Relaxed point defects in K3GaS3 (P21/c)

Each is one defect in a periodic cell, named by the atoms that it adds and removes. Nearby atoms may have rearranged, and its site needn't be the most stable one. Unless it was free, the lattice is the bulk crystal's, which may come from another functional.

S in place of one Ga atom (Ga7K24S25, charge +1), loosely relaxed in r2SCAN:
56
Lattice="7.7238 -7.4939 0.0481 7.7238 7.4939 0.0481 0.2827 0 13.9521" pbc="T T T"
S 4.438 -1.392 0.828
S 12.113 -1.381 0.879
S 6.605 -5.694 1.135
K 9.433 -4.019 1.139
S 6.59 1.813 1.131
Ga 4.503 0.953 1.159
Ga 12.228 0.964 1.217
K 9.359 3.578 1.329
K 1.262 -0.237 1.616
K 8.989 -0.136 1.565
K 5.498 -3.448 2.94
K 5.486 4.115 2.944
S 3.393 1.594 3.025
S 11.146 1.593 3.105
S 8.276 5.26 3.985
K 13.899 0.233 4.08
K 6.189 0.612 4.063
S 8.188 -1.893 4.178
K 10.398 -4.025 5.448
K 10.439 3.57 5.452
S 7.127 -2.7 5.744
K 2.165 -0.133 5.719
K 10.242 -0.063 5.766
S 5.311 -1.751 5.936
Ga 7.202 4.682 5.886
S 12.802 -2.039 5.967
S 7.328 2.346 6.294
S 7.419 -5.794 6.354
S 8.226 -2.445 7.485
S 8.466 5.14 7.811
Ga 8.475 -5.053 8.125
S 2.946 2.009 8.138
S 10.648 1.968 8.141
Ga 8.554 2.812 8.211
K 13.398 0.081 8.42
K 5.61 0.32 8.431
K 5.311 -3.597 8.614
K 5.354 3.979 8.649
K 9.516 -0.34 9.943
K 1.801 -0.361 9.955
S 7.477 -5.257 10.113
S 7.498 2.185 10.103
S 4.599 -1.58 10.925
S 12.285 -1.567 10.995
K 10.258 -4.093 11.069
K 10.253 3.418 11.096
K 6.733 0.222 12.405
K 14.46 0.209 12.45
K 6.348 -3.549 12.711
K 6.372 3.95 12.705
Ga 3.514 -0.97 12.818
S 9.113 -1.785 12.888
Ga 11.208 -0.943 12.868
S 9.14 5.706 12.913
S 3.609 1.375 13.147
S 11.293 1.398 13.234

S in place of one Ga atom (Ga7K24S25, charge +2, atomic moments summing to 0.6 μB), loosely relaxed in r2SCAN:
56
Lattice="7.7238 -7.4939 0.0481 7.7238 7.4939 0.0481 0.2827 0 13.9521" pbc="T T T"
S 4.433 -1.387 0.829
S 12.106 -1.393 0.881
S 6.594 -5.702 1.138
K 9.45 -4.039 1.13
S 6.598 1.8 1.145
Ga 4.51 0.95 1.168
Ga 12.217 0.951 1.203
K 9.356 3.573 1.309
K 8.983 -0.147 1.535
K 1.267 -0.233 1.593
K 5.434 -3.463 2.88
K 5.516 4.104 2.932
S 3.406 1.575 3.053
S 11.125 1.562 3.098
K 13.876 0.207 4.002
S 8.277 5.285 3.981
K 6.216 0.568 4.052
S 8.206 -2.069 4.198
K 10.566 -3.986 5.433
K 10.387 3.526 5.416
K 2.135 -0.103 5.647
S 7.201 -2.77 5.809
K 10.231 -0.06 5.755
S 5.367 -1.919 5.929
Ga 7.214 4.694 5.882
S 12.842 -1.951 6.002
S 7.341 -5.523 6.302
S 7.297 2.36 6.294
S 8.273 -2.425 7.532
S 8.492 5.157 7.785
S 2.915 1.98 8.074
S 10.64 1.971 8.121
Ga 8.507 -4.94 8.175
Ga 8.548 2.82 8.208
K 13.318 0.114 8.455
K 5.62 0.319 8.451
K 5.243 -3.574 8.695
K 5.36 3.984 8.656
K 1.793 -0.377 9.975
K 9.534 -0.273 10.016
S 7.451 -5.275 10.075
S 7.489 2.202 10.095
S 4.595 -1.56 10.932
S 12.289 -1.579 10.99
K 10.278 -4.106 11.099
K 10.231 3.427 11.116
K 6.737 0.229 12.412
K 14.455 0.193 12.465
K 6.334 -3.537 12.741
K 6.371 3.943 12.718
Ga 3.506 -0.962 12.826
S 9.113 -1.808 12.882
Ga 11.21 -0.962 12.866
S 9.134 5.712 12.912
S 3.613 1.378 13.162
S 11.29 1.381 13.221

K in place of one S atom (Ga8K25S23, charge +1), relaxed in r2SCAN:
56
Lattice="7.7238 -7.4939 0.0481 7.7238 7.4939 0.0481 0.2827 0 13.9521" pbc="T T T"
S 4.406 -1.379 0.813
S 6.617 -5.656 1.039
S 12.166 -1.342 0.978
Ga 4.577 0.944 1.199
Ga 12.227 1.057 1.162
S 6.697 1.715 1.174
K 9.446 3.616 1.299
K 9.465 -3.946 1.377
K 1.352 -0.12 1.595
K 9.077 -0.234 1.802
K 5.657 -3.326 2.876
K 5.649 3.892 3.024
S 3.533 1.532 3.118
S 11.272 1.663 3.144
K 13.783 -0.218 3.481
S 8.316 5.365 3.979
S 8.396 -2.294 4.127
K 6.25 0.18 4.168
K 10.738 -3.845 5.397
K 10.276 3.568 5.36
K 2.554 -0.286 5.686
S 5.226 -2.333 5.917
K 9.927 -0.219 5.909
Ga 7.252 4.847 5.914
K 13.087 1.852 6.026
Ga 7.437 -2.973 6.09
S 12.943 -1.661 6.059
S 7.223 2.478 6.231
S 8.507 5.195 7.83
Ga 8.377 -4.581 7.864
S 2.763 2.015 7.885
S 8.432 -2.076 8.035
S 10.65 2.01 8.077
Ga 8.532 2.855 8.158
K 5.864 0.095 8.28
K 5.202 3.844 8.599
K 5.231 -3.378 8.796
K 13.39 -0.176 8.776
S 7.33 -5.341 9.782
K 1.849 -0.184 9.875
S 7.487 2.233 10.044
K 9.628 -0.159 10.146
K 10 -4.005 10.936
S 4.563 -1.439 10.967
S 12.266 -1.716 11.136
K 10.196 3.541 11.087
K 6.782 0.244 12.397
K 14.444 0.252 12.384
K 6.339 -3.479 12.702
Ga 3.477 -0.845 12.841
K 6.357 3.888 12.78
S 9.11 5.803 12.918
S 9.099 -1.811 13.046
Ga 11.195 -1.019 12.984
S 11.253 1.368 13.212
S 3.635 1.482 13.225

K in place of one S atom (Ga8K25S23, charge +3), relaxed in r2SCAN:
56
Lattice="7.7238 -7.4939 0.0481 7.7238 7.4939 0.0481 0.2827 0 13.9521" pbc="T T T"
S 4.314 -1.49 0.894
S 12.051 -1.451 0.894
S 6.575 -5.827 1.086
K 9.669 3.622 1.074
K 9.344 -4.11 1.155
Ga 12.189 0.879 1.176
Ga 4.385 0.841 1.257
S 6.499 1.621 1.361
K 1.157 -0.372 1.586
K 8.99 -0.378 1.552
K 5.581 -3.581 2.799
K 5.352 4.083 2.921
S 3.194 1.493 3.092
S 11.166 1.556 3.116
K 8.283 2.015 3.753
K 13.859 0.201 3.994
S 8.253 5.064 3.998
S 7.946 -1.969 4.129
K 5.622 0.144 4.309
K 10.844 -4.094 5.539
K 10.668 3.714 5.579
K 1.609 0.007 5.677
Ga 7.709 -3.075 5.935
K 10.2 -0.309 5.854
Ga 7.152 4.595 5.926
S 12.879 -1.893 6.038
S 7.095 -5.169 6.264
S 6.968 2.265 6.429
S 8.502 5.039 7.748
S 8.442 -2.479 7.914
S 2.776 1.786 8.04
S 10.554 1.913 8.05
Ga 8.456 2.726 8.23
Ga 8.453 -4.866 8.29
K 13.231 0.096 8.516
K 5.506 0.319 8.704
K 5.244 3.927 8.701
K 5.268 -3.63 8.777
K 1.693 -0.491 9.963
S 7.372 -5.436 10.117
K 9.496 -0.323 10.057
S 7.459 2.186 10.162
S 12.243 -1.681 11.016
S 4.572 -1.622 10.984
K 10.203 -4.191 11.114
K 10.215 3.376 11.083
K 14.39 0.08 12.449
K 6.723 0.168 12.517
K 6.337 -3.631 12.711
Ga 3.453 -0.997 12.842
K 6.324 3.854 12.797
S 9.06 -1.902 12.882
Ga 11.152 -1.061 12.868
S 9.088 5.667 12.873
S 3.615 1.328 13.209
S 11.235 1.295 13.212

K in place of one S atom (Ga8K25S23, charge -1), relaxed in r2SCAN:
56
Lattice="7.7238 -7.4939 0.0481 7.7238 7.4939 0.0481 0.2827 0 13.9521" pbc="T T T"
S 4.448 -1.298 0.855
S 12.188 -1.295 0.946
S 6.63 -5.636 1.115
S 6.611 1.897 1.132
Ga 4.521 1.046 1.184
Ga 12.236 1.088 1.211
K 9.388 -3.789 1.415
K 9.412 3.631 1.386
K 1.364 -0.107 1.596
K 9.034 -0.033 1.637
K 5.632 -3.271 2.925
S 3.448 1.655 3.078
K 5.498 4.012 3.081
S 11.253 1.698 3.166
K 13.856 -0.063 3.604
S 8.395 -1.937 3.835
S 8.278 5.363 3.99
K 6.173 0.249 4.141
K 10.335 3.675 5.427
K 10.439 -3.842 5.575
Ga 7.252 -3.203 5.588
K 2.417 -0.149 5.778
S 5.041 -2.013 5.897
K 9.783 -0.242 5.911
Ga 7.225 4.834 5.933
S 12.903 -1.704 6.07
K 13.062 1.804 6.075
S 7.266 2.471 6.224
S 8.443 -2.58 7.721
Ga 8.334 -5.225 7.947
S 8.458 5.174 7.878
S 3.027 1.874 8.116
S 10.655 1.988 8.092
K 5.691 0.134 8.195
Ga 8.543 2.827 8.164
K 5.261 3.889 8.612
K 5.586 -3.4 8.719
K 13.669 -0.085 8.796
K 9.514 -0.466 9.849
K 1.896 -0.252 9.977
S 7.518 2.155 10.046
S 7.438 -5.39 10.312
K 10.098 -4.034 10.889
S 4.633 -1.541 10.997
K 10.315 3.44 11.03
S 12.303 -1.625 11.088
K 6.77 0.258 12.411
K 14.505 0.147 12.564
K 6.43 -3.555 12.704
K 6.386 3.922 12.701
S 9.134 -1.737 12.942
Ga 3.537 -0.901 12.853
Ga 11.22 -0.931 12.931
S 9.19 5.681 12.959
S 3.586 1.451 13.181
S 11.276 1.435 13.256

K in place of one S atom (Ga8K25S23, charge -3), relaxed in r2SCAN:
56
Lattice="7.7238 -7.4939 0.0481 7.7238 7.4939 0.0481 0.2827 0 13.9521" pbc="T T T"
S 12.155 -1.42 0.807
S 6.626 -5.702 0.99
K 9.38 -3.918 1.113
Ga 12.274 0.915 1.125
S 6.594 1.665 1.23
K 9.566 3.704 1.284
K 1.304 -0.196 1.395
Ga 4.436 0.877 1.424
K 8.991 -0.242 1.633
S 4.183 -1.217 2.297
K 5.549 4.115 2.904
S 11.223 1.545 3.011
S 3.322 2.094 3.01
K 5.796 -3.582 3.117
S 8.183 5.362 3.753
S 8.218 -1.929 4.107
K 13.934 0.37 4.188
K 6.103 0.471 4.212
K 2.095 0.242 5.09
K 10.077 3.346 5.139
K 10.311 -3.765 5.453
S 12.682 -1.908 5.82
Ga 7.154 4.973 5.776
K 10.081 -0.187 5.867
Ga 7.01 -2.503 6.073
S 7.378 -5.038 6.188
S 7.305 2.675 6.308
S 8.179 6.318 7.236
K 3.281 -2.143 7.622
S 3.053 1.754 7.937
S 8.698 -2.473 7.955
S 10.864 1.997 7.956
Ga 8.706 -4.832 8.097
K 13.402 0.192 8.229
K 5.934 0.244 8.3
Ga 8.659 3.243 8.48
K 5.392 3.935 8.495
K 5.685 -3.845 8.643
K 9.663 -0.236 9.893
K 1.752 -0.499 10.022
S 7.701 -5.468 10.071
S 7.468 1.941 10.239
S 4.571 -1.71 10.426
S 12.34 -1.69 10.958
K 10.43 -4.279 11.069
K 10.254 3.316 11.087
K 6.373 -3.642 12.442
K 6.534 0.024 12.427
K 14.483 0.063 12.381
K 6.411 3.713 12.716
S 9.138 -1.842 12.81
Ga 11.238 -1.027 12.804
S 9.016 5.54 12.833
Ga 3.725 -1.591 12.912
S 11.356 1.317 13.13
S 3.673 1.133 13.313

K in place of one S atom (Ga8K25S23, charge +2, atomic moments summing to 0.5 μB), relaxed in r2SCAN:
56
Lattice="7.7238 -7.4939 0.0481 7.7238 7.4939 0.0481 0.2827 0 13.9521" pbc="T T T"
S 4.343 -1.494 0.889
S 12.069 -1.458 0.892
S 6.592 -5.837 1.086
K 9.695 3.628 1.091
K 9.349 -4.089 1.225
Ga 12.204 0.876 1.184
Ga 4.416 0.843 1.272
S 6.52 1.656 1.321
K 1.172 -0.367 1.608
K 8.985 -0.389 1.574
K 5.66 -3.572 2.855
K 5.313 4.048 2.986
S 3.244 1.468 3.116
S 11.186 1.568 3.11
K 8.294 1.99 3.752
S 8.262 5.052 4.008
S 8.098 -2.012 4.106
K 13.855 0.211 4.068
K 5.661 0.031 4.373
K 10.393 -3.954 5.463
K 10.758 3.754 5.621
K 1.688 -0.006 5.705
K 10.14 -0.344 5.926
Ga 7.147 4.57 5.928
Ga 7.187 -2.852 5.983
S 12.828 -2 5.999
S 7.17 -5.19 6.249
S 7.03 2.237 6.433
S 8.463 5.044 7.775
S 8.4 -2.452 7.904
S 2.816 1.831 8.022
S 10.572 1.924 8.09
Ga 8.463 -4.81 8.211
Ga 8.467 2.723 8.237
K 13.296 0.098 8.427
K 5.559 0.239 8.603
K 5.308 -3.618 8.749
K 5.203 3.887 8.658
K 1.737 -0.451 9.939
K 9.488 -0.363 10.028
S 7.414 -5.438 10.083
S 7.45 2.168 10.163
S 12.256 -1.676 11.007
S 4.579 -1.621 10.992
K 10.202 -4.193 11.085
K 10.217 3.371 11.074
K 14.402 0.099 12.421
K 6.727 0.165 12.504
K 6.358 -3.65 12.693
Ga 3.464 -0.995 12.848
K 6.325 3.859 12.788
S 9.077 -1.906 12.891
Ga 11.168 -1.06 12.865
S 9.096 5.667 12.879
S 3.601 1.327 13.235
S 11.251 1.297 13.215

K in place of one S atom (Ga8K25S23, charge -2, atomic moments summing to 0.6 μB), loosely relaxed in r2SCAN:
56
Lattice="7.7238 -7.4939 0.0481 7.7238 7.4939 0.0481 0.2827 0 13.9521" pbc="T T T"
S 12.134 -1.407 0.786
S 6.606 -5.707 0.986
K 9.397 -3.91 1.119
Ga 12.247 0.933 1.099
S 6.546 1.657 1.226
K 9.601 3.719 1.271
K 1.27 -0.193 1.424
Ga 4.399 0.849 1.423
K 8.95 -0.242 1.631
S 4.138 -1.268 2.258
K 5.504 4.098 2.886
S 11.187 1.535 2.994
K 5.798 -3.594 3.095
S 3.279 2.018 3.05
S 8.144 5.388 3.836
S 8.211 -1.957 4.124
K 13.876 0.374 4.095
K 6.044 0.4 4.185
K 10.11 3.405 5.067
K 1.936 0.239 5.247
K 10.326 -3.775 5.453
K 10.083 -0.176 5.822
Ga 7.126 4.903 5.802
S 12.708 -1.886 5.869
Ga 7.02 -2.532 6.075
S 7.378 -5.136 6.237
S 7.31 2.572 6.273
K 3.46 -2.025 7.552
S 8.208 5.841 7.553
S 8.734 -2.492 7.945
S 3.066 1.709 7.921
S 10.816 2.109 7.922
Ga 8.729 -4.841 8.118
K 13.5 0.176 8.241
K 5.981 0.265 8.288
Ga 8.635 3.059 8.267
K 5.317 3.943 8.501
K 5.722 -3.849 8.674
K 9.656 -0.235 9.903
S 7.727 -5.466 10.087
K 1.908 -0.354 10.147
S 7.516 2.12 10.128
S 4.649 -1.674 10.393
S 12.328 -1.652 10.939
K 10.29 3.406 11.027
K 10.408 -4.214 11.11
K 6.536 0.119 12.368
K 14.493 0.073 12.376
K 6.381 -3.608 12.471
K 6.413 3.794 12.749
S 9.116 -1.793 12.796
Ga 11.222 -0.987 12.787
S 9.042 5.548 12.84
Ga 3.75 -1.558 12.949
S 11.332 1.354 13.106
S 3.647 1.126 13.307

K in place of one S atom (Ga8K25S23, charge -4, atomic moments summing to 0.4 μB), loosely relaxed in r2SCAN:
56
Lattice="7.7238 -7.4939 0.0481 7.7238 7.4939 0.0481 0.2827 0 13.9521" pbc="T T T"
S 12.175 -1.385 0.833
S 6.638 -5.645 1.064
Ga 12.307 0.933 1.205
S 6.537 1.679 1.19
K 9.189 -3.689 1.334
K 9.767 3.788 1.29
K 1.261 -0.197 1.359
Ga 4.392 0.873 1.354
K 9.007 -0.088 1.627
S 4.203 -1.211 2.246
S 3.228 2.079 2.918
K 5.483 4.101 2.85
S 11.265 1.532 3.094
K 5.722 -3.592 3.268
S 8.159 5.235 3.648
S 8.206 -1.902 3.979
K 6.098 0.496 4.188
K 14.117 0.453 4.358
K 2.454 -0.142 4.856
K 10.043 3.276 5.243
K 10.272 -3.837 5.419
S 12.641 -1.913 5.681
Ga 7.105 4.961 5.693
Ga 6.972 -2.249 6.038
K 9.978 -0.343 6.043
S 7.413 -4.796 6.265
S 7.212 2.701 6.335
S 8.137 6.416 7.005
K 3.217 -2.072 7.627
S 3.052 1.388 7.756
Ga 8.864 -4.888 8.119
S 10.798 1.99 8.051
K 5.921 0.273 8.236
K 13.357 0.157 8.257
S 9.526 -2.74 8.351
K 5.023 3.906 8.386
Ga 8.524 3.32 8.524
K 5.717 -3.817 8.569
K 1.663 -0.614 9.92
S 7.705 -5.545 10.04
K 9.613 -0.216 9.969
S 7.373 1.99 10.224
S 4.585 -1.731 10.414
S 12.399 -1.627 11.01
K 10.377 -4.203 11.109
K 10.265 3.267 11.068
K 6.373 -3.655 12.425
K 6.507 0.026 12.401
K 14.529 0.121 12.439
K 6.378 3.733 12.719
Ga 11.277 -0.976 12.833
S 8.998 5.503 12.795
S 9.158 -1.762 12.86
Ga 3.713 -1.608 12.866
S 3.631 1.075 13.245
S 11.387 1.368 13.2

Ga in place of one S atom (Ga9K24S23, charge +1), loosely relaxed in r2SCAN:
56
Lattice="7.7238 -7.4939 0.0481 7.7238 7.4939 0.0481 0.2827 0 13.9521" pbc="T T T"
S 12.053 -1.389 0.878
S 4.359 -1.303 0.865
K 9.565 -3.922 0.966
S 6.462 -5.649 1.165
Ga 4.447 1.026 1.158
Ga 12.115 0.956 1.243
S 6.548 1.833 1.178
K 9.293 3.587 1.35
K 8.9 -0.191 1.576
K 1.203 -0.141 1.625
K 5.196 -3.387 2.944
S 3.344 1.737 3.047
K 5.517 4.176 2.972
S 11.009 1.513 3.144
Ga 8.183 -4.614 3.879
S 8.303 5.334 3.99
K 13.806 0.233 4.077
K 6.072 0.542 4.111
K 10.48 3.61 5.485
K 10.74 -3.925 5.683
Ga 7.477 -2.654 5.651
S 5.299 -1.928 5.798
K 2.307 -0.175 5.762
K 10.085 -0.134 5.872
Ga 7.262 4.733 5.898
S 12.9 -1.899 6.044
S 7.549 -5.372 6.142
S 7.331 2.383 6.258
S 8.529 -2.402 7.815
S 8.491 5.153 7.828
S 10.668 1.999 8.137
Ga 8.613 -4.704 8.166
S 2.977 1.923 8.17
Ga 8.564 2.819 8.2
K 5.691 0.197 8.314
K 13.405 0.206 8.379
K 5.362 -3.444 8.533
K 5.366 3.992 8.688
S 7.448 -5.289 9.998
K 1.767 -0.329 9.961
K 9.534 -0.306 9.951
S 7.49 2.187 10.074
K 10.223 -4.007 11.003
S 4.566 -1.558 10.96
S 12.305 -1.524 11.008
K 10.239 3.457 11.081
K 6.695 0.271 12.384
K 14.428 0.278 12.454
K 6.335 -3.528 12.681
K 6.375 3.974 12.697
Ga 3.471 -0.93 12.825
S 9.071 -1.742 12.851
Ga 11.177 -0.915 12.85
S 9.097 5.753 12.94
S 3.594 1.431 13.119
S 11.207 1.411 13.253

Ga in place of one S atom (Ga9K24S23, charge +3), loosely relaxed in r2SCAN:
56
Lattice="7.7238 -7.4939 0.0481 7.7238 7.4939 0.0481 0.2827 0 13.9521" pbc="T T T"
K 10.176 -3.574 0.665
S 12.311 -1.24 0.845
S 4.252 -1.283 0.897
Ga 4.236 1.025 1.073
Ga 12.276 1.023 1.348
S 6.293 1.883 1.252
K 9.291 3.596 1.367
S 6.779 -5.562 1.47
K 1.134 -0.382 1.56
K 8.857 0.019 1.558
K 5.133 -3.351 2.915
S 2.895 1.82 2.919
K 5.465 4.259 3.014
Ga 8.324 -4.515 3.152
S 11.091 1.536 3.167
S 8.262 5.289 4.018
K 5.795 0.649 4.137
K 13.792 0.177 4.19
K 10.408 3.552 5.495
K 10.689 -4.012 5.629
S 5.347 -2.025 5.715
K 2.133 -0.227 5.815
K 10.138 -0.112 5.85
Ga 7.214 4.651 5.917
Ga 7.118 -3.176 6.111
S 12.849 -1.978 6.074
S 7.426 -5.391 6.198
S 7.314 2.308 6.257
S 8.615 -2.497 7.589
S 8.453 5.105 7.834
S 2.997 1.827 8.131
S 10.643 1.955 8.136
Ga 8.659 -4.853 8.208
Ga 8.539 2.772 8.209
K 5.701 0.173 8.364
K 13.39 0.172 8.441
K 5.182 -3.532 8.737
K 5.362 3.967 8.716
K 9.51 -0.357 9.886
S 7.483 -5.221 10.038
K 1.776 -0.392 9.975
S 7.477 2.139 10.081
K 10.26 -3.92 10.984
S 4.607 -1.608 10.998
S 12.389 -1.428 11.01
K 10.231 3.366 11.104
K 6.627 0.327 12.405
K 14.599 0.355 12.52
K 6.444 4.004 12.617
K 6.439 -3.452 12.786
Ga 3.43 -1.001 12.796
Ga 11.343 -0.692 12.837
S 9.208 -1.458 12.852
S 9.084 5.646 12.883
S 3.461 1.37 13.02
S 11.586 1.626 13.317

Ga in place of one S atom (Ga9K24S23, charge +5), loosely relaxed in r2SCAN:
56
Lattice="7.7238 -7.4939 0.0481 7.7238 7.4939 0.0481 0.2827 0 13.9521" pbc="T T T"
S 4.431 -1.834 0.752
S 12.137 -1.453 0.797
S 6.688 -5.822 1.023
K 9.355 -4.138 0.973
Ga 12.293 0.891 1.115
K 9.694 3.563 1.126
Ga 4.52 0.286 1.51
K 1.143 -0.425 1.615
K 9.153 -0.446 1.67
S 6.535 1.272 2.099
K 5.449 4.133 2.779
K 5.734 -3.624 2.873
S 11.29 1.553 3.041
S 3.655 0.396 3.704
K 13.889 0.258 3.994
S 8.209 5.006 3.962
Ga 5.826 0.733 4.233
K 8.731 2.014 4.292
S 7.178 -1.266 4.425
K 10.875 -4.365 5.448
K 10.941 4.264 5.432
Ga 6.908 4.515 5.716
S 12.704 -1.909 5.85
K 10.174 -0.393 5.859
K 1.386 -0.06 5.915
S 6.292 2.135 5.977
S 7.189 -4.852 6.054
Ga 7.449 -2.668 6.087
S 8.118 4.932 7.65
S 10.498 2.058 7.732
S 8.378 -2.308 8.014
S 2.708 1.839 8.076
Ga 8.427 -4.725 8.221
Ga 8.554 2.836 8.338
K 13.179 0.064 8.415
K 5.494 0.276 8.53
K 5.113 3.914 8.592
K 5.211 -3.579 8.762
K 1.605 -0.53 9.9
S 7.294 -5.429 9.971
K 9.555 -0.23 10.057
S 7.439 2.164 10.076
S 12.219 -1.674 10.934
S 4.535 -1.497 10.927
K 10.205 -4.269 11.159
K 10.275 3.4 11.168
K 14.384 0.132 12.357
K 6.741 0.153 12.53
K 6.369 -3.656 12.594
K 6.366 4.008 12.611
Ga 3.484 -1.042 12.848
Ga 11.183 -1.036 12.821
S 9.085 -1.862 12.888
S 9.1 5.698 12.892
S 11.289 1.307 13.18
S 3.806 1.218 13.639

Ga in place of one S atom (Ga9K24S23, charge -3), relaxed in r2SCAN:
56
Lattice="7.7238 -7.4939 0.0481 7.7238 7.4939 0.0481 0.2827 0 13.9521" pbc="T T T"
S 4.446 -1.398 0.832
S 12.18 -1.353 0.879
S 6.591 -5.676 1.029
S 6.626 1.847 1.048
Ga 4.524 0.973 1.155
Ga 12.215 1.028 1.163
K 9.401 3.615 1.35
K 9.265 -3.865 1.532
K 8.995 -0.122 1.617
K 1.258 -0.136 1.734
S 3.452 1.628 3.02
S 11.124 1.644 3.016
K 5.502 4.023 2.978
K 5.668 -3.514 3.154
S 8.325 -1.89 3.949
K 13.727 0.001 3.899
S 8.338 5.158 3.965
K 6.209 0.384 4.103
K 10.308 -3.923 5.502
K 10.687 3.529 5.532
K 2.252 -0.101 5.758
Ga 7.153 -5.405 5.853
Ga 7.174 -2.914 5.857
S 12.844 -2.147 5.932
S 5.056 -1.721 5.916
K 10.003 -0.153 5.901
Ga 7.253 4.634 5.874
S 7.415 2.304 6.283
S 8.411 -2.217 7.872
S 8.388 5.149 7.854
Ga 8.393 -4.93 7.956
S 3.002 1.944 8.199
S 10.656 2.029 8.247
Ga 8.551 2.817 8.247
K 5.743 0.17 8.262
K 13.464 0.166 8.28
K 5.435 -3.514 8.551
K 5.287 3.92 8.608
K 1.828 -0.274 9.916
K 9.546 -0.31 9.984
S 7.45 2.207 10.147
S 7.454 -5.368 10.183
K 10.113 -4.035 10.923
S 4.555 -1.603 10.972
S 12.295 -1.604 11.001
K 10.243 3.46 11.081
K 6.716 0.173 12.375
K 14.452 0.173 12.422
K 6.39 -3.594 12.639
K 6.335 3.933 12.688
Ga 11.222 -0.978 12.879
Ga 3.493 -0.949 12.856
S 9.126 -1.808 12.95
S 9.114 5.709 12.979
S 3.567 1.393 13.16
S 11.275 1.385 13.168

Ga in place of one S atom (Ga9K24S23, charge +2, atomic moments summing to 0.6 μB), relaxed in r2SCAN:
56
Lattice="7.7238 -7.4939 0.0481 7.7238 7.4939 0.0481 0.2827 0 13.9521" pbc="T T T"
K 9.865 -3.73 0.83
S 4.316 -1.299 0.858
S 12.167 -1.321 0.884
Ga 4.351 1.021 1.128
S 6.437 1.848 1.216
Ga 12.202 0.986 1.34
S 6.621 -5.601 1.447
K 9.274 3.577 1.35
K 1.189 -0.278 1.587
K 8.884 -0.095 1.561
K 5.086 -3.342 2.961
S 3.144 1.754 3.002
K 5.488 4.188 3.002
S 11.017 1.517 3.177
Ga 8.231 -4.592 3.529
S 8.272 5.307 4.005
K 5.935 0.59 4.134
K 13.757 0.179 4.176
K 10.435 3.582 5.504
K 10.692 -3.941 5.636
Ga 7.31 -2.908 5.776
S 5.278 -1.971 5.775
K 2.217 -0.194 5.765
K 10.057 -0.1 5.872
Ga 7.242 4.679 5.913
S 7.497 -5.307 6.052
S 12.876 -1.965 6.088
S 7.345 2.332 6.265
S 8.544 -2.448 7.68
S 8.479 5.122 7.833
Ga 8.624 -4.771 8.142
S 2.976 1.886 8.116
S 10.674 1.981 8.148
Ga 8.567 2.79 8.216
K 5.699 0.192 8.323
K 13.389 0.183 8.414
K 5.302 -3.466 8.588
K 5.371 3.965 8.718
K 9.536 -0.345 9.905
S 7.459 -5.267 9.976
K 1.779 -0.352 9.95
S 7.498 2.154 10.086
K 10.24 -3.966 10.983
S 4.594 -1.585 10.964
S 12.374 -1.467 11.019
K 10.263 3.405 11.092
K 6.665 0.298 12.393
K 14.525 0.342 12.521
K 6.418 3.984 12.664
K 6.369 -3.49 12.767
S 9.152 -1.588 12.832
Ga 3.456 -0.958 12.793
Ga 11.277 -0.799 12.852
S 9.096 5.703 12.895
S 3.539 1.407 13.074
S 11.446 1.527 13.303

Ga in place of one S atom (Ga9K24S23, charge +4, atomic moments summing to 0.6 μB), loosely relaxed in r2SCAN:
56
Lattice="7.7238 -7.4939 0.0481 7.7238 7.4939 0.0481 0.2827 0 13.9521" pbc="T T T"
S 4.426 -1.775 0.754
S 12.128 -1.439 0.817
S 6.693 -5.819 1.035
K 9.392 -4.148 1.041
Ga 12.289 0.907 1.127
K 9.681 3.568 1.131
Ga 4.512 0.387 1.439
K 1.151 -0.438 1.609
K 9.106 -0.474 1.761
S 6.522 1.369 2.012
K 5.791 -3.559 2.861
K 5.394 4.159 2.862
S 11.294 1.606 3.037
S 3.583 0.63 3.57
K 13.885 0.311 4.036
S 8.221 5.015 3.984
Ga 5.795 0.739 4.178
K 8.715 1.994 4.304
S 7.085 -1.181 4.487
K 11.009 4.212 5.42
K 10.926 -4.34 5.532
Ga 6.906 4.543 5.742
Ga 7.854 -2.921 5.834
S 12.718 -1.844 5.883
K 10.08 -0.471 5.938
K 1.42 -0.045 5.89
S 6.276 2.205 5.949
S 7.042 -5.05 6.243
S 10.475 2.058 7.728
S 8.106 4.954 7.687
S 8.371 -2.421 7.99
S 2.705 1.779 8.12
Ga 8.399 -4.785 8.249
Ga 8.528 2.838 8.325
K 13.212 0.12 8.412
K 5.536 0.215 8.418
K 5.082 3.913 8.606
K 5.313 -3.559 8.684
K 1.606 -0.539 9.908
K 9.512 -0.318 10.005
S 7.309 -5.44 10.071
S 7.418 2.135 10.061
S 4.55 -1.522 10.909
S 12.209 -1.661 10.958
K 10.165 -4.244 11.142
K 10.305 3.375 11.107
K 14.391 0.106 12.39
K 6.742 0.151 12.514
K 6.357 -3.661 12.611
K 6.341 3.98 12.635
Ga 3.491 -1.049 12.822
Ga 11.165 -1.016 12.84
S 9.078 -1.857 12.939
S 9.111 5.661 12.877
S 11.29 1.326 13.187
S 3.779 1.242 13.531
